Relaxed crystal structures

CaMg3SiN4 (I41/a), relaxed in r2SCAN:
{"group": "I4_1/a", "origin": 2, "cell": {"a": 11.376, "c": 13.413}, "sites": [["Si", "16f", 0.0399, 0.0693, 0.3032], ["Ca", "16f", 0.2648, 0.5245, 0.8463], ["Mg", "16f", 0.0294, 0.094, 0.0612], ["Mg", "16f", 0.0155, 0.0886, 0.5605], ["Mg", "16f", -0.0067, 0.1159, 0.8221], ["N", "16f", 0.0992, 0.42, 0.9537], ["N", "16f", 0.0877, 0.4226, 0.6843], ["N", "16f", 0.0539, 0.4288, 0.199], ["N", "16f", 0.0398, 0.3992, 0.4137]]}

BaMg3TiN4 (I41/a), relaxed in r2SCAN:
{"group": "I4_1/a", "origin": 2, "cell": {"a": 11.975, "c": 14.013}, "sites": [["Ti", "16f", 0.0274, 0.0808, 0.3105], ["Ba", "16f", 0.2552, 0.5031, 0.8138], ["Mg", "16f", 0.0228, 0.0942, 0.0625], ["Mg", "16f", 0.0239, 0.0924, 0.5599], ["Mg", "16f", 0.0157, 0.0984, 0.8171], ["N", "16f", 0.0811, 0.4136, 0.9414], ["N", "16f", 0.0711, 0.424, 0.6864], ["N", "16f", 0.0605, 0.4181, 0.1947], ["N", "16f", 0.0589, 0.4117, 0.4282]]}

BaCa3TiN4 (I41/a), relaxed in r2SCAN:
{"group": "I4_1/a", "origin": 2, "cell": {"a": 12.695, "c": 15.71}, "sites": [["Ti", "16f", 0.0431, 0.0654, 0.2987], ["Ba", "16f", 0.2639, 0.5232, 0.849], ["Ca", "16f", 0.0291, 0.101, 0.0574], ["Ca", "16f", 0.0062, 0.0916, 0.5588], ["Ca", "16f", -0.0119, 0.119, 0.8278], ["N", "16f", 0.1062, 0.425, 0.955], ["N", "16f", 0.0822, 0.4193, 0.6882], ["N", "16f", 0.0414, 0.4314, 0.1955], ["N", "16f", 0.0299, 0.4016, 0.4068]]}

Ba3ReN4F (I4/mcm), relaxed in r2SCAN:
{"group": "I4/mcm", "cell": {"a": 7.393, "c": 12.02}, "sites": [["Ba", "4a", 0, 0, 0.25], ["Ba", "8h", 0.1702, 0.6702, 0], ["Re", "4b", 0, 0.5, 0.25], ["F", "4c", 0, 0, 0], ["N", "16l", 0.1379, 0.6379, 0.6576]]}

KCa3NbN4 (I41/a), relaxed in r2SCANh:
{"group": "I4_1/a", "origin": 2, "cell": {"a": 12.91, "c": 15.77}, "sites": [["Nb", "16f", 0.0462, 0.0748, 0.3059], ["K", "16f", 0.26, 0.5126, 0.8255], ["Ca", "16f", 0.0312, 0.0989, 0.06], ["Ca", "16f", 0.026, 0.0866, 0.5604], ["Ca", "16f", 0.0036, 0.1093, 0.822], ["N", "16f", 0.0919, 0.4221, 0.9483], ["N", "16f", 0.0731, 0.4266, 0.6847], ["N", "16f", 0.033, 0.418, 0.201], ["N", "16f", 0.0246, 0.3973, 0.4154]]}

LiCa3NbN4 (Pnna), relaxed in r2SCANh:
{"group": "Pnna", "cell": {"a": 5.851, "b": 9.747, "c": 9.085}, "sites": [["Li", "4c", 0.25, 0, 0.2213], ["Ca", "4c", 0.25, 0, 0.9061], ["Ca", "8e", 0.1071, 0.147, 0.5828], ["Nb", "4d", 0.1495, 0.25, 0.25], ["N", "8e", 0.02, 0.5947, 0.8331], ["N", "8e", 0.1491, 0.6648, 0.3942]]}

Ca3MgTiN4 (P-1), relaxed in r2SCAN:
{"group": "P-1", "cell": {"a": 5.945, "b": 5.88, "c": 8.766, "alpha": 70.56, "beta": 79.45, "gamma": 65.18}, "sites": [["Mg", "2i", 0.2444, 0.2657, 0.0084], ["Ca", "2i", 0.7458, 0.1125, 0.1665], ["Ca", "2i", 0.2637, 0.0333, 0.4153], ["Ca", "2i", 0.7636, 0.5479, 0.3871], ["Ti", "2i", 0.2785, 0.6495, 0.239], ["N", "2i", 0.0214, 0.7997, 0.3831], ["N", "2i", 0.4898, 0.3205, 0.3729], ["N", "2i", 0.4692, 0.8748, 0.1753], ["N", "2i", 0.1156, 0.6239, 0.0748]]}

NaCa3NbN4 (P-1), relaxed in r2SCANh:
{"group": "P-1", "cell": {"a": 6.075, "b": 6.02, "c": 9.13, "alpha": 70.11, "beta": 79.35, "gamma": 68.2}, "sites": [["Ca", "2i", 0.2485, 0.2508, 0.0143], ["Na", "2i", 0.7432, 0.1233, 0.1789], ["Ca", "2i", 0.2689, 0.0237, 0.427], ["Ca", "2i", 0.765, 0.5629, 0.3821], ["Nb", "2i", 0.2763, 0.6448, 0.2534], ["N", "2i", 0.0326, 0.7845, 0.3997], ["N", "2i", 0.4752, 0.3248, 0.3851], ["N", "2i", 0.4719, 0.8619, 0.1934], ["N", "2i", 0.1208, 0.6149, 0.0957]]}

LiCa3NbN4 (P-1), relaxed in r2SCANh:
{"group": "P-1", "cell": {"a": 5.967, "b": 6.255, "c": 8.198, "alpha": 76.86, "beta": 81.83, "gamma": 66.59}, "sites": [["Li", "2i", 0.2094, 0.3645, -0.0156], ["Ca", "2i", 0.7396, 0.0501, 0.136], ["Ca", "2i", 0.2715, 0.0073, 0.4205], ["Ca", "2i", 0.778, 0.5344, 0.3801], ["Nb", "2i", 0.2818, 0.624, 0.2311], ["N", "2i", 0.03, 0.7773, 0.3935], ["N", "2i", 0.4668, 0.2991, 0.3589], ["N", "2i", 0.4929, 0.8013, 0.1808], ["N", "2i", 0.0949, 0.681, 0.043]]}

LiCa3NbN4 (P-1), relaxed in r2SCAN:
{"group": "P-1", "cell": {"a": 5.973, "b": 6.259, "c": 8.213, "alpha": 76.83, "beta": 81.78, "gamma": 66.6}, "sites": [["Li", "2i", 0.2096, 0.3641, -0.0154], ["Ca", "2i", 0.7402, 0.0502, 0.1367], ["Ca", "2i", 0.2716, 0.0075, 0.4204], ["Ca", "2i", 0.7778, 0.5345, 0.3803], ["Nb", "2i", 0.2822, 0.6239, 0.231], ["N", "2i", 0.0297, 0.7775, 0.3935], ["N", "2i", 0.4679, 0.2985, 0.3594], ["N", "2i", 0.4935, 0.8019, 0.1809], ["N", "2i", 0.0949, 0.6812, 0.0427]]}

LiCa3NbN4 (C2/c), relaxed in r2SCAN:
{"group": "C2/c", "cell": {"a": 6.011, "b": 17.702, "c": 6.063, "beta": 114.14}, "sites": [["Li", "4e", 0, 0.1069, 0.25], ["Ca", "4e", 0, 0.5608, 0.25], ["Ca", "4e", 0, 0.7518, 0.25], ["Ca", "4e", 0, 0.9474, 0.25], ["Nb", "4e", 0, 0.3839, 0.25], ["N", "8f", 0.1734, 0.3385, 0.0691], ["N", "8f", 0.2419, 0.4502, 0.4856]]}

LiCa3NbN4 (I41/a), relaxed in r2SCAN:
{"group": "I4_1/a", "origin": 2, "cell": {"a": 11.647, "c": 17.569}, "sites": [["Nb", "16f", 0.0275, 0.0586, 0.3046], ["Li", "16f", 0.2318, 0.5453, 0.9436], ["Ca", "16f", -0.0115, 0.104, 0.0599], ["Ca", "16f", -0.0235, 0.1069, 0.5559], ["Ca", "16f", -0.0198, 0.1119, 0.8308], ["N", "16f", 0.1143, 0.4269, 0.9465], ["N", "16f", 0.036, 0.3941, 0.6946], ["N", "16f", 0.0372, 0.4076, 0.201], ["N", "16f", 0.0333, 0.4045, 0.4082]]}
